Fr2LuAgI5Br (I4mm)

Fr2LuAgI5Br was derived from Fr2LuAgBr6 (Fm-3m; itself a constructed crystal) by replacing 83.3% of the Br by I in an ordered pattern.

We optimised the atoms and lattice with plane-wave r2SCAN in our DFT code, keeping the symmetry. We then ran the hybrid HSE06 (VASP) on the result. For comparison we relaxed it with PBEsol (our DFT code).

Computing times, on virtual CPUs of a shared AMD EPYC server
Method | k-points | One run
r2SCAN (our DFT code) | 4×4×4 | 95 s on 1 CPU
PBEsol (our DFT code) | 4×4×4 | 61 s on 1 CPU
r2SCAN+SOC (our DFT code) | 4×4×4 | 82 s on 4 CPUs
OFR2 (VASP) | 4×4×4 | not given
B3PW91 (VASP) | 2×2×2 | not given
HSE06 (VASP) | 2×2×2 | not given
One run is the wall time to compute the 10-atom cell from scratch, at fixed geometry with those k-points, plus any analysis of its bands, orbitals and charges, which differs between methods.

Spin-orbit coupling is left out of the properties listed below, though the crystal holds I. The formation energy's elemental references include the Br2 molecule and the I2 molecule.

Property | r2SCAN | HSE06 | PBEsol
Band gap (eV) | 2.72 | 3.25 | 2.03
Formation energy (eV/atom) | −1.599 | n/a | −1.410
Volume per atom (Å³) | 42.27 | n/a | 39.94
Harmonic-mean electron mass (m_e) | 0.253 | n/a | 0.220
Harmonic-mean hole mass (m_e) | 0.60 | n/a | 0.50
Long-wavelength refractive index | 1.98 | n/a | 2.14

In r2SCAN the gap is indirect; the valence edge is mainly I p; the conduction edge is mainly Ag s and Lu s.

At 0 K, r2SCAN finds a vibration that is very soft or unstable. Its r2SCAN energy of mixing from Fr2LuAgBr6 and Fr2LuAgI6 in the Fm-3m structure is +4 meV/atom.

The crystal is tetragonal (I4mm). Its primitive cell in extended XYZ format, in Å:
10
Lattice="4.2469 6.006 -4.2469 4.1433 6.006 4.1433 8.3901 0 -0.1036" pbc="T T T"
Br 6.408 6.006 -2.086
I 10.43 6.006 1.937
I 6.275 6.006 1.999
I 10.493 6.006 -2.218
I 8.384 3.024 -0.11
I 8.384 8.988 -0.11
Ag 4.295 6.006 -4.199
Lu 8.326 6.006 -0.167
Fr 4.186 3.003 -0.061
Fr 12.576 9.009 -0.164